Relaxed structures from a DFT study of one HF molecule in organosilicate glass (SiCOH) with one methyl group to each Si (modelled as Si22C22O33H66)

They can include metastable forms, forms that only their symmetry keeps from distorting, and reference structures, such as a clean host or a free molecule. Many lattices were held, and may come from another functional. Learned potentials proposed many of the starting structures, and made any amorphous part.

A cell of the film with one added HF (22 C, 1 F, 67 H, 33 O and 22 Si atoms), relaxed in r2SCAN+rVV10:
145
Lattice="11.7805 -0.0868 0.4694 -0.0951 12.0112 -0.5051 0.4679 -0.5009 11.1745" pbc="T T T"
O 1.041 5.728 0.166
O 10.725 7.218 0.234
O 0.855 10.826 0.337
H 11.039 1.342 0.537
H 10.003 3.368 0.481
C 10.548 0.367 0.592
Si 2.607 5.764 0.626
H 7.683 9.34 0.686
H 9.417 5.005 0.797
Si 2.43 10.878 0.756
O 3.008 7.278 1.023
H 7.396 11.664 0.969
H 2.861 1.284 1.123
O 6.957 2.951 1.072
C 8.569 8.873 1.124
C 9.631 4.038 1.263
H 5.584 8.887 1.384
H 10.237 0.213 1.63
H 2.731 3.557 1.739
H 8.239 7.983 1.67
H 8.998 9.578 1.839
C 3.093 0.51 1.862
H 4.183 0.463 1.939
O 2.652 9.745 1.898
H 10.45 4.202 1.971
C 2.913 4.599 2.018
H 0.677 1.485 2.12
Si 8.144 3.378 2.139
H 6.151 0.56 2.157
Si 3.354 8.311 2.245
H 3.964 4.674 2.321
C 5.192 8.487 2.324
H 6.407 10.934 2.252
C 6.948 -0.146 2.404
H 5.662 7.511 2.491
H 2.702 0.815 2.832
H 7.037 5.487 2.801
C 0.243 2.099 2.91
H 0.688 3.097 2.86
H 2.296 4.826 2.892
O 8.588 2.05 3
H 5.5 9.147 3.142
H 11.171 9.197 3.063
H 10.953 2.11 3.178
C 7.462 4.623 3.326
O 9.251 11.713 3.464
Si 8.064 0.645 3.625
H 1.597 7.565 3.834
C 2.687 7.678 3.848
H 9.684 8.612 3.834
H 6.684 4.187 3.957
H 8.254 4.987 3.992
C 10.587 9.209 3.991
H 3.13 6.707 4.091
H 3.31 10.826 4.106
H 4.487 3.786 4.391
Si 10.226 10.935 4.519
H 4.784 -0.076 4.557
Si 0.439 1.377 4.584
H 2.945 8.356 4.667
C 3.955 11.467 4.716
H 11.179 8.717 4.77
O 7.253 0.933 5.013
H 7.473 8.849 4.989
O 11.725 -0.265 5.113
O 1.981 1.414 5.098
C 4.354 4.365 5.313
H 5.006 5.241 5.269
H 6.696 10.399 5.333
H 3.321 4.702 5.35
H 0.902 5.079 5.388
H 4.497 10.84 5.431
H 1.239 9.762 5.453
C 7.123 9.503 5.796
O 9.518 10.963 5.996
Si 3.041 0.706 6.114
O 11.312 2.173 6.059
H 6.318 8.977 6.319
C 1.175 5 6.446
H 7.608 6.716 6.439
Si 7.321 1.615 6.474
O 6.405 2.945 6.502
C 1.089 9.451 6.492
H 1.631 4.015 6.596
H 1.432 8.418 6.588
O 3.965 1.896 6.722
Si 4.824 3.261 6.695
H 1.923 5.766 6.672
O 8.813 2.038 6.855
Si 8.54 9.997 6.878
H 8.243 5.256 7.2
H 11.792 9.379 7.157
Si 10.327 2.36 7.325
O 2.251 0.035 7.365
C 7.944 6.29 7.391
O 9.42 8.73 7.366
O 6.688 0.584 7.549
F 4.214 6.396 7.47
Si 1.966 10.611 7.619
O 10.379 3.94 7.702
O 10.785 6.537 7.708
H 4.39 5.537 7.857
Si 11.483 5.094 7.99
O 3.438 10.033 8.029
H 7.087 6.276 8.069
Si 9.366 7.26 8.061
O 4.64 3.952 8.189
H 5.834 8.1 8.183
O 8.049 10.795 8.221
H 10.795 0.254 8.478
C 10.81 1.314 8.747
H 7.657 3.852 8.745
H 1.206 7.904 8.687
H 2.647 6.91 8.935
Si 6.989 -0.102 8.988
O 1.107 10.929 8.96
O 5.539 11.249 9.041
H 11.817 1.555 9.103
H 1.929 2.949 9.182
C 5.573 8.422 9.191
Si 4.558 9.952 9.209
H 2.879 1.452 9.253
C 1.779 7.349 9.435
H 10.108 1.459 9.572
O 11.909 4.965 9.562
C 2.726 2.426 9.723
Si 4.253 3.447 9.726
O 9.3 7.444 9.678
H 5.038 7.593 9.665
H 6.503 8.597 9.747
C 7.939 3.838 9.801
H 9.028 3.785 9.853
O 7.523 0.998 10.048
H 7.631 4.797 10.236
Si 0.695 6.09 10.221
H 2.143 8.062 10.179
O 5.479 2.625 10.403
O 4.017 4.845 10.526
O 11.133 9.185 10.498
O 3.814 10.034 10.64
H 2.362 2.265 10.745
Si 7.086 2.457 10.656
Si 12.038 10.508 10.77
Si 10.202 7.932 10.95
H 10.121 -0.108 11.137

A cell of the film (22 C, 66 H, 33 O and 22 Si atoms), relaxed in r2SCAN+rVV10:
143
Lattice="11.7805 -0.0868 0.4694 -0.0951 12.0112 -0.5051 0.4679 -0.5009 11.1745" pbc="T T T"
O 1.075 5.563 0.015
O 0.848 10.757 0.281
C 10.461 0.217 0.535
H 10.908 1.216 0.54
Si 2.549 5.672 0.711
H 7.888 9.304 0.714
Si 2.432 10.813 0.666
H 2.816 1.234 0.966
H 5.489 8.91 0.967
H 10.221 3.554 1.081
O 2.806 7.227 1.08
C 8.779 8.79 1.086
H 7.264 11.684 1.075
O 7.189 2.732 1.206
H 9.324 5.072 1.188
H 10.107 0.004 1.549
H 8.443 7.904 1.633
H 4.203 0.448 1.698
C 3.109 0.467 1.689
C 9.618 4.179 1.75
H 5.651 7.366 1.809
H 9.278 9.461 1.788
C 5.242 8.38 1.893
O 2.699 9.745 1.861
H 2.549 3.551 1.992
H 0.762 1.5 2.085
C 2.7 4.612 2.212
Si 3.409 8.302 2.155
H 6.083 0.577 2.384
Si 8.137 3.294 2.415
H 6.335 10.924 2.389
C 6.879 -0.153 2.549
H 10.274 4.511 2.562
H 3.72 4.714 2.604
H 2.766 0.764 2.682
H 5.758 8.878 2.72
C 0.149 2.039 2.808
H 0.438 3.094 2.792
H 10.887 1.888 2.96
H 2.005 4.899 3.006
H 6.808 5.298 2.959
H 11.25 9.044 3.094
O 8.621 1.98 3.272
O 9.239 11.529 3.436
C 7.113 4.392 3.498
Si 8.072 0.531 3.762
H 6.208 3.874 3.832
C 2.983 7.803 3.885
H 9.762 8.47 3.872
H 1.9 7.702 4.015
C 10.659 9.08 4.016
H 3.446 6.846 4.145
H 3.415 11.173 4.169
H 7.662 4.697 4.396
H 4.679 0.478 4.506
Si 0.273 1.355 4.502
Si 10.271 10.818 4.484
O 11.652 11.673 4.504
H 3.34 8.547 4.606
H 11.249 8.619 4.816
H 7.468 8.861 4.919
O 1.752 1.578 5.127
H 4.072 4.847 5.073
H 0.536 4.965 5.054
C 4.069 -0.074 5.228
O 7.336 0.715 5.205
H 1.356 9.875 5.368
H 6.616 10.344 5.374
H 4.649 11.437 5.424
C 7.125 9.46 5.772
O 10.938 2.012 5.883
H 5.445 5.564 5.935
C 1.028 4.998 6.033
H 1.685 5.872 6.043
O 9.584 10.892 5.97
Si 2.904 1.028 6.134
H 1.641 4.096 6.128
C 4.503 5.022 6.063
O 6.197 2.814 6.329
H 6.395 8.862 6.325
H 7.697 6.559 6.355
C 1.112 9.624 6.405
Si 7.185 1.561 6.567
H 3.814 5.66 6.624
H 1.372 8.575 6.569
O 3.62 2.358 6.728
Si 8.558 9.96 6.828
Si 4.815 3.432 6.934
H 11.808 9.63 6.994
O 8.604 2.092 7.088
Si 10.195 2.321 7.287
H 8.25 5.149 7.268
O 9.4 8.672 7.324
O 2.219 0.225 7.373
C 7.97 6.202 7.355
O 10.369 3.909 7.586
Si 1.969 10.77 7.561
O 6.509 0.61 7.698
O 10.81 6.501 7.654
Si 11.513 5.036 7.798
H 5.158 7.839 7.867
O 3.459 10.211 7.934
H 7.084 6.267 7.992
Si 9.38 7.199 8.008
O 8.07 10.8 8.14
H 10.727 0.251 8.488
O 4.984 3.697 8.527
H 1.46 7.728 8.494
C 10.845 1.322 8.677
H 2.833 6.652 8.838
H 11.909 1.517 8.85
H 7.726 3.785 8.942
C 5.358 8.254 8.86
O 1.126 10.983 8.931
Si 6.992 -0.161 9.047
H 6.443 8.352 8.978
Si 4.524 9.883 9.119
H 2.159 2.784 9.215
O 5.627 11.082 9.162
O 12.094 4.851 9.314
C 1.973 7.167 9.282
H 3.064 1.302 9.542
H 10.301 1.562 9.596
O 9.303 7.393 9.622
H 5.012 7.52 9.596
C 2.868 2.314 9.905
Si 4.416 3.306 10.003
C 8.012 3.735 9.994
H 9.105 3.685 10.042
Si 0.813 5.947 10.03
H 2.35 7.88 10.018
O 7.577 0.886 10.128
O 11.245 9.073 10.337
H 7.702 4.678 10.463
O 3.767 9.854 10.545
Si 12.046 10.443 10.7
Si 7.198 2.315 10.834
O 5.576 2.479 10.79
O 4.142 4.712 10.792
Si 10.308 7.835 10.831
H 2.365 2.244 10.876
H 10.065 -0.271 11.036
O 11.297 6.584 11.172

A cell of the film with one added HF (22 C, 1 F, 67 H, 33 O and 22 Si atoms), relaxed in r2SCAN+rVV10:
145
Lattice="11.9226 0.101 -0.072 0.0994 11.7058 -0.0318 -0.0716 -0.0326 11.9666" pbc="T T T"
O 2.253 3.644 0.049
O 6.165 0.182 0.324
O 0.781 1.45 0.26
Si 4.581 0.558 0.414
O 4.428 2.16 0.439
Si 3.743 3.614 0.708
Si 10.113 10.61 0.814
O 8.493 10.647 1.022
O 7.037 4.623 1.064
H 2.989 8.718 1.101
O 10.594 0.367 1.228
H 4.501 7.799 1.19
H 2.952 6.974 1.411
Si 11.794 1.415 1.53
H 8.408 2.064 1.455
H 8.006 7.514 1.522
Si 7.307 11.624 1.54
C 3.498 7.899 1.623
H 0.408 5.487 1.662
H 10.45 8.323 1.692
H 11.955 9.247 1.667
O 11.121 2.86 1.825
O 4.095 11.627 1.757
C 10.88 9.312 1.872
C 7.846 1.516 2.217
O 9.349 4.719 2.301
Si 7.806 5.207 2.364
H 7.02 2.158 2.542
C 3.717 3.987 2.503
C 7.7 7.043 2.46
H 3.331 4.989 2.707
C 0.14 5.319 2.711
H 6.672 7.353 2.668
O 6.428 10.857 2.696
Si 10.773 4.119 2.787
H 1.431 11.468 2.809
H 4.737 3.949 2.902
H 10.749 9.544 2.935
C 0.877 0.74 3.032
H 8.514 1.367 3.073
H 3.1 3.283 3.07
H 11.699 6.367 3.052
Si 4.866 11.135 3.12
H 1.688 1.443 3.248
H 1.043 5.037 3.262
H 8.332 7.439 3.264
Si 3.594 8.272 3.429
O 7.079 4.505 3.651
O 4.172 9.787 3.651
H 0.253 0.668 3.928
H 1.217 8.779 3.896
H 5.113 1.656 4.125
O 4.68 7.252 4.126
O 10.665 3.557 4.316
C 1.996 8.152 4.345
H 1.642 7.117 4.357
C 4.668 0.715 4.462
H 3.628 0.918 4.741
H 11.494 7.508 5.152
Si 7.165 4.75 5.258
F 2.389 4.886 5.257
H 5.2 0.393 5.363
H 9.745 7.282 5.407
H 2.117 8.473 5.387
O 6.678 6.271 5.568
Si 5.313 7.135 5.617
H 6.205 9.394 5.643
O 8.715 4.672 5.709
H 3.083 5.42 5.65
H 5.101 3.521 5.836
Si 10.1 3.826 5.816
C 10.697 7.512 5.899
H 6.538 2.503 6.037
H 0.16 11.315 6.003
H 9.226 1.541 6.072
H 1.919 11.201 6.121
C 6.146 3.517 6.164
H 10.631 8.519 6.322
C 5.655 8.781 6.366
O 4.192 6.264 6.473
H 4.731 9.311 6.622
C 9.81 2.232 6.691
O 11.127 4.767 6.656
C 1.017 11.527 6.651
H 0.98 0.906 6.819
H 10.739 1.73 6.968
H 6.17 3.752 7.233
Si 10.996 6.283 7.238
H 6.275 8.683 7.262
H 3.785 1.233 7.557
H 9.246 2.416 7.613
O 0.981 9.028 7.948
H 2.279 4.329 7.954
Si 3.916 6.137 8.098
O 0.444 6.47 8.147
H 4.873 11.603 8.141
H 3.908 3.682 8.204
Si 0.862 10.619 8.245
H 8.323 11.335 8.211
O 9.746 6.32 8.291
C 4.244 0.812 8.458
C 3.225 4.488 8.483
O 2.907 7.334 8.503
H 4.992 1.527 8.819
O 5.343 6.404 8.816
Si 1.339 7.673 8.773
O 11.353 11.03 8.886
O 9.956 8.812 9.089
O 7.627 7.618 9.214
O 2.069 10.999 9.264
C 8.55 11.319 9.283
Si 9.224 7.385 9.397
H 5.195 9.507 9.439
H 6.218 3.723 9.457
H 3.04 4.409 9.559
Si 10.075 10.347 9.627
H 8.563 0.649 9.651
H 11.148 2.891 9.739
H 0.196 4.268 9.743
Si 2.985 0.467 9.759
H 7.69 10.891 9.81
Si 6.182 7.305 9.885
O 2.135 1.817 10.067
H 7.857 3.864 10.114
C 11.762 3.575 10.335
C 5.323 8.866 10.316
C 6.811 3.659 10.374
C 1.133 7.883 10.59
H 4.328 8.673 10.726
H 6.748 2.634 10.756
H 0.138 8.226 10.881
H 1.854 8.635 10.933
H 11.119 4.027 11.099
C 9.621 6.773 11.09
H 1.351 6.946 11.117
H 5.891 9.432 11.062
O 3.812 11.636 11.084
Si 1.228 2.567 11.193
O 6.42 6.398 11.213
H 10.697 6.623 11.214
O 10.36 10.263 11.225
H 9.125 5.819 11.295
Si 6.183 4.845 11.638
H 9.286 7.489 11.846
O 4.579 4.665 11.867

A cell of the film with one added HF (22 C, 1 F, 67 H, 33 O and 22 Si atoms), relaxed in r2SCAN+rVV10:
145
Lattice="11.9226 0.101 -0.072 0.0994 11.7058 -0.0318 -0.0716 -0.0326 11.9666" pbc="T T T"
O 4.606 4.745 -0.03
O 2.215 3.66 0.102
O 0.793 1.427 0.257
O 6.164 0.242 0.411
Si 4.576 0.604 0.463
O 4.405 2.204 0.494
Si 3.704 3.65 0.768
Si 10.051 10.574 0.814
O 10.561 0.341 1.133
O 7.018 4.579 1.059
H 2.942 8.775 1.126
O 8.445 10.625 1.107
H 4.516 7.965 1.178
H 3.035 7.023 1.378
H 8.007 7.483 1.43
Si 11.761 1.37 1.493
H 8.421 2.029 1.604
C 3.512 7.979 1.619
H 11.933 9.241 1.633
Si 7.276 11.618 1.634
H 0.375 5.487 1.669
H 10.431 8.316 1.745
O 11.086 2.817 1.782
O 4.057 11.671 1.789
C 10.866 9.31 1.879
O 9.344 4.709 2.258
Si 7.801 5.201 2.333
C 7.86 1.471 2.359
C 7.705 7.039 2.383
C 3.672 4.019 2.567
H 6.681 7.36 2.592
H 7.058 2.123 2.72
Si 10.748 4.073 2.745
C 0.137 5.255 2.714
H 3.306 5.03 2.77
O 6.356 10.85 2.759
H 1.399 11.431 2.785
H 10.776 9.573 2.939
C 0.791 0.673 3.022
H 4.694 3.966 2.961
H 3.048 3.321 3.133
H 11.732 6.282 3.127
H 8.54 1.276 3.197
H 1.051 4.916 3.211
H 8.344 7.449 3.173
Si 4.796 11.173 3.168
H 1.554 1.402 3.315
Si 3.6 8.299 3.437
O 7.101 4.532 3.651
O 4.042 9.856 3.699
H 0.125 0.535 3.88
H 1.175 8.521 3.867
O 4.772 7.356 4.088
H 5.083 1.7 4.154
O 10.607 3.494 4.271
H 1.798 6.955 4.436
C 2.02 8.025 4.358
C 4.621 0.769 4.496
H 3.585 0.997 4.773
H 11.426 7.62 5.091
Si 7.191 4.829 5.249
H 5.146 0.445 5.401
H 9.688 7.385 5.417
H 2.094 8.421 5.379
O 6.75 6.364 5.524
F 1.604 4.024 5.554
Si 5.369 7.215 5.596
H 6.311 9.467 5.621
O 8.752 4.748 5.692
Si 10.096 3.856 5.764
H 5.13 3.644 5.897
H 0.789 4.335 5.949
C 10.661 7.601 5.871
H 6.552 2.591 6.042
H 0.136 11.42 6.103
H 9.208 1.621 6.247
C 6.185 3.612 6.189
H 1.892 11.263 6.19
H 10.617 8.595 6.327
C 5.735 8.865 6.334
O 4.277 6.351 6.445
O 11.22 4.845 6.471
H 4.815 9.412 6.571
C 1.006 11.592 6.745
C 9.844 2.341 6.773
H 0.999 0.965 6.942
H 10.784 1.841 7.019
Si 11.022 6.34 7.16
H 6.333 8.76 7.245
H 6.25 3.844 7.257
H 3.737 1.208 7.56
H 9.347 2.605 7.713
H 2.316 4.334 7.906
Si 3.957 6.154 8.026
O 0.486 6.496 8.038
O 1.016 9.056 7.963
H 3.943 3.694 8.127
H 8.341 11.187 8.095
H 4.814 11.556 8.116
O 9.795 6.251 8.229
Si 0.861 10.634 8.311
C 4.219 0.781 8.446
C 3.267 4.503 8.417
O 2.941 7.34 8.475
Si 1.379 7.671 8.735
H 4.997 1.48 8.773
O 5.354 6.381 8.828
O 11.34 10.982 8.954
O 9.998 8.721 9.068
O 7.671 7.525 9.204
C 8.517 11.195 9.176
Si 9.265 7.291 9.368
H 5.305 9.505 9.414
O 2.047 11.017 9.353
H 8.497 0.533 9.53
H 6.025 3.67 9.501
H 3.104 4.427 9.498
Si 10.04 10.26 9.614
H 11.188 2.84 9.716
H 0.194 4.248 9.746
H 7.639 10.762 9.668
Si 2.998 0.479 9.792
Si 6.212 7.27 9.879
H 7.707 3.837 10.034
O 2.18 1.851 10.097
C 11.764 3.544 10.327
C 5.404 8.864 10.295
C 6.685 3.627 10.372
C 1.138 7.806 10.556
H 4.397 8.699 10.691
H 6.661 2.609 10.777
H 0.14 8.141 10.847
H 1.858 8.539 10.937
C 9.682 6.64 11.041
H 11.088 3.973 11.074
H 10.753 6.44 11.131
H 1.348 6.85 11.05
H 5.975 9.416 11.05
O 3.854 11.673 11.109
Si 1.237 2.568 11.213
H 9.148 5.708 11.249
O 6.428 6.377 11.223
O 10.217 10.164 11.225
Si 6.136 4.835 11.653
H 9.404 7.361 11.815

A cell of the film with one added HF (22 C, 1 F, 67 H, 33 O and 22 Si atoms), relaxed in r2SCAN+rVV10:
145
Lattice="11.9226 0.101 -0.072 0.0994 11.7058 -0.0318 -0.0716 -0.0326 11.9666" pbc="T T T"
O 4.59 4.755 -0.021
O 2.192 3.683 0.087
O 6.122 0.257 0.332
O 0.79 1.443 0.254
Si 4.534 0.614 0.442
O 4.366 2.211 0.502
Si 3.674 3.665 0.76
Si 10.079 10.627 0.789
O 8.451 10.688 0.974
O 6.992 4.609 1.095
H 3.037 8.773 1.137
O 10.555 0.395 1.168
H 4.601 7.942 1.205
H 3.106 7.023 1.394
Si 11.781 1.399 1.509
H 8.409 2.106 1.51
H 8.053 7.47 1.503
Si 7.292 11.679 1.505
H 0.19 5.626 1.565
C 3.594 7.972 1.638
H 10.394 8.36 1.71
H 11.899 9.284 1.716
O 11.148 2.859 1.819
O 4.088 11.662 1.792
C 10.818 9.352 1.889
C 7.837 1.535 2.246
O 9.305 4.643 2.317
Si 7.782 5.192 2.385
C 7.737 7.03 2.453
H 7.019 2.174 2.593
C 3.636 4.024 2.564
C 0.067 5.374 2.624
H 6.716 7.368 2.656
O 6.429 10.87 2.684
Si 10.766 4.117 2.766
H 3.276 5.037 2.77
H 1.355 11.382 2.77
H 10.64 9.601 2.941
C 0.832 0.664 3.009
H 4.655 3.964 2.966
H 1.045 5.083 3.016
H 8.498 1.334 3.097
H 3.004 3.319 3.113
H 11.664 6.377 3.08
Si 4.857 11.176 3.148
H 1.665 1.334 3.246
H 8.374 7.429 3.25
Si 3.669 8.297 3.455
O 7.042 4.523 3.682
O 4.167 9.844 3.705
H 7.556 10.259 3.699
H 0.196 0.593 3.897
H 1.257 8.665 3.886
H 5.177 1.702 4.125
O 4.802 7.33 4.133
O 10.748 3.578 4.307
F 8.299 10.044 4.264
H 1.77 7.039 4.373
C 2.067 8.093 4.352
C 4.736 0.766 4.48
H 3.71 0.977 4.801
H 11.545 7.598 5.2
Si 7.202 4.785 5.284
H 5.301 0.439 5.36
H 9.792 7.333 5.375
H 2.158 8.427 5.393
O 6.743 6.307 5.605
O 8.774 4.699 5.653
Si 5.382 7.187 5.651
H 6.409 9.401 5.727
Si 10.153 3.856 5.796
C 10.718 7.564 5.914
H 5.172 3.563 5.956
H 0.171 11.314 6.01
H 9.301 1.559 6.065
H 6.614 2.535 6.086
C 6.23 3.549 6.237
H 1.927 11.192 6.156
H 10.607 8.563 6.348
C 5.755 8.831 6.395
O 4.251 6.353 6.482
O 11.174 4.812 6.629
H 4.842 9.41 6.571
C 9.857 2.271 6.686
C 1.018 11.527 6.669
H 0.985 0.907 6.832
H 10.786 1.786 6.997
Si 10.993 6.317 7.238
H 6.302 3.781 7.305
H 6.292 8.712 7.341
H 3.762 1.206 7.566
H 9.267 2.463 7.589
H 2.262 4.36 7.86
O 0.988 9.041 7.985
H 3.888 3.69 8.094
Si 3.918 6.154 8.062
O 0.418 6.493 8.188
H 8.285 11.278 8.179
H 4.833 11.576 8.179
O 9.716 6.308 8.26
Si 0.836 10.63 8.267
C 3.21 4.495 8.391
C 4.216 0.799 8.476
O 2.897 7.328 8.521
H 4.973 1.513 8.82
Si 1.341 7.68 8.804
O 5.309 6.369 8.881
O 11.308 11.023 8.871
O 9.934 8.786 9.085
O 7.606 7.583 9.243
O 2.008 11.047 9.314
C 8.506 11.282 9.252
Si 9.206 7.356 9.39
H 5.188 9.496 9.427
H 6.036 3.715 9.524
H 3.016 4.384 9.463
H 8.513 0.619 9.604
Si 10.036 10.325 9.609
H 11.131 2.87 9.739
Si 2.95 0.501 9.781
H 0.14 4.273 9.758
H 7.646 10.857 9.781
Si 6.156 7.293 9.915
O 2.14 1.878 10.077
H 7.713 3.883 10.071
C 11.72 3.568 10.344
C 5.313 8.873 10.318
C 6.689 3.669 10.4
C 1.136 7.891 10.623
H 4.317 8.694 10.734
H 6.664 2.648 10.798
H 0.137 8.227 10.912
H 1.85 8.648 10.968
H 11.059 3.998 11.103
H 10.715 6.536 11.143
C 9.64 6.723 11.066
H 5.888 9.449 11.052
O 3.767 11.685 11.12
Si 1.204 2.591 11.204
H 1.359 6.956 11.15
O 10.324 10.249 11.208
H 9.12 5.786 11.288
O 6.394 6.415 11.267
Si 6.123 4.867 11.683
H 9.365 7.447 11.839

A cell of the film with one added HF (22 C, 1 F, 67 H, 33 O and 22 Si atoms), relaxed in r2SCAN+rVV10:
145
Lattice="11.9226 0.101 -0.072 0.0994 11.7058 -0.0318 -0.0716 -0.0326 11.9666" pbc="T T T"
O 4.65 4.713 -0.009
O 2.257 3.655 0.172
O 6.229 0.256 0.346
O 0.78 1.468 0.294
Si 4.645 0.599 0.353
O 4.438 2.176 0.549
Si 3.753 3.634 0.807
Si 10.133 10.583 0.848
F 1.821 10.38 0.997
O 7.076 4.611 1.054
H 2.912 8.374 1.053
O 8.507 10.641 1.059
H 4.465 7.513 1.156
H 2.643 10.829 1.204
O 10.616 0.334 1.281
H 0.283 5.562 1.517
H 2.95 6.668 1.49
H 8.008 7.539 1.486
Si 11.782 1.42 1.558
H 8.441 2.039 1.649
C 3.474 7.621 1.613
O 4.068 11.519 1.603
Si 7.325 11.611 1.58
H 10.399 8.288 1.725
H 11.935 9.177 1.687
O 11.056 2.857 1.799
C 10.864 9.263 1.899
O 9.361 4.776 2.324
C 7.857 1.457 2.368
Si 7.811 5.24 2.356
C 7.682 7.075 2.42
C 3.764 3.975 2.614
C 0.17 5.315 2.578
H 6.647 7.375 2.6
O 6.374 10.8 2.649
H 7.033 2.092 2.713
Si 10.786 4.144 2.747
H 1.138 4.963 2.945
H 3.413 4.981 2.856
H 4.794 3.903 2.983
H 11.838 6.337 3.04
H 10.739 9.504 2.961
Si 4.801 11.038 3.021
C 0.848 0.875 3.121
H 1.241 11.527 3.091
H 8.507 1.248 3.225
H 1.757 1.482 3.17
H 3.147 3.258 3.166
H 8.288 7.483 3.237
Si 3.599 8.126 3.382
O 4.067 9.697 3.484
O 7.081 4.548 3.645
H 1.212 8.509 3.873
H 0.266 1.08 4.025
H 4.947 1.583 4.021
O 4.776 7.243 4.102
O 10.752 3.628 4.296
C 4.537 0.623 4.35
C 2.039 7.985 4.363
H 1.755 6.937 4.498
H 3.489 0.779 4.628
H 11.503 7.595 5.186
H 5.081 0.32 5.251
Si 7.196 4.772 5.254
H 9.755 7.348 5.424
H 2.169 8.419 5.362
O 6.723 6.284 5.605
Si 5.36 7.163 5.619
H 6.348 9.398 5.558
O 8.754 4.682 5.673
H 5.138 3.557 5.846
Si 10.155 3.871 5.79
H 6.555 2.491 5.916
C 10.701 7.577 5.927
H 9.329 1.566 6.034
H 0.163 11.287 6.013
C 6.194 3.502 6.131
H 1.919 11.176 6.163
C 5.742 8.842 6.283
H 10.622 8.578 6.365
O 4.229 6.375 6.489
H 4.826 9.414 6.47
O 11.161 4.83 6.637
C 9.893 2.268 6.657
C 1.008 11.517 6.67
H 0.971 0.9 6.805
H 10.83 1.785 6.941
H 6.262 3.661 7.213
H 6.314 8.774 7.214
Si 10.994 6.332 7.253
H 3.604 1.318 7.445
H 9.319 2.438 7.575
H 2.262 4.381 7.91
O 0.993 9.058 8.014
H 4.708 11.67 7.961
H 3.898 3.718 8.071
Si 3.919 6.177 8.074
O 0.428 6.508 8.185
H 8.307 11.338 8.243
C 4.124 0.894 8.311
O 9.724 6.337 8.281
Si 0.844 10.648 8.287
C 3.228 4.513 8.408
O 2.899 7.344 8.549
H 4.914 1.594 8.605
Si 1.341 7.693 8.827
O 5.322 6.4 8.867
O 11.324 11.046 8.906
O 9.94 8.816 9.111
O 7.61 7.62 9.244
O 2.031 11.088 9.307
C 8.53 11.319 9.315
Si 9.208 7.387 9.408
H 6.069 3.748 9.486
H 3.075 4.383 9.485
H 5.201 9.531 9.465
Si 2.975 0.56 9.712
H 8.543 0.649 9.687
Si 10.058 10.35 9.656
H 11.19 2.978 9.78
H 0.238 4.356 9.847
H 7.668 10.89 9.838
Si 6.162 7.315 9.915
H 7.75 3.922 10.013
O 2.163 1.903 10.123
C 5.316 8.885 10.342
C 11.79 3.645 10.41
C 6.734 3.691 10.353
C 1.118 7.893 10.64
H 6.727 2.662 10.731
H 4.316 8.702 10.746
H 0.108 8.197 10.924
O 3.849 0.044 10.992
H 1.794 8.677 10.999
C 9.624 6.744 11.084
H 5.89 9.44 11.092
H 11.129 4.073 11.17
H 10.7 6.574 11.181
H 1.369 6.966 11.17
Si 1.238 2.61 11.265
H 9.116 5.796 11.284
O 6.402 6.419 11.255
O 10.351 10.26 11.25
Si 6.173 4.862 11.661
H 9.32 7.453 11.859
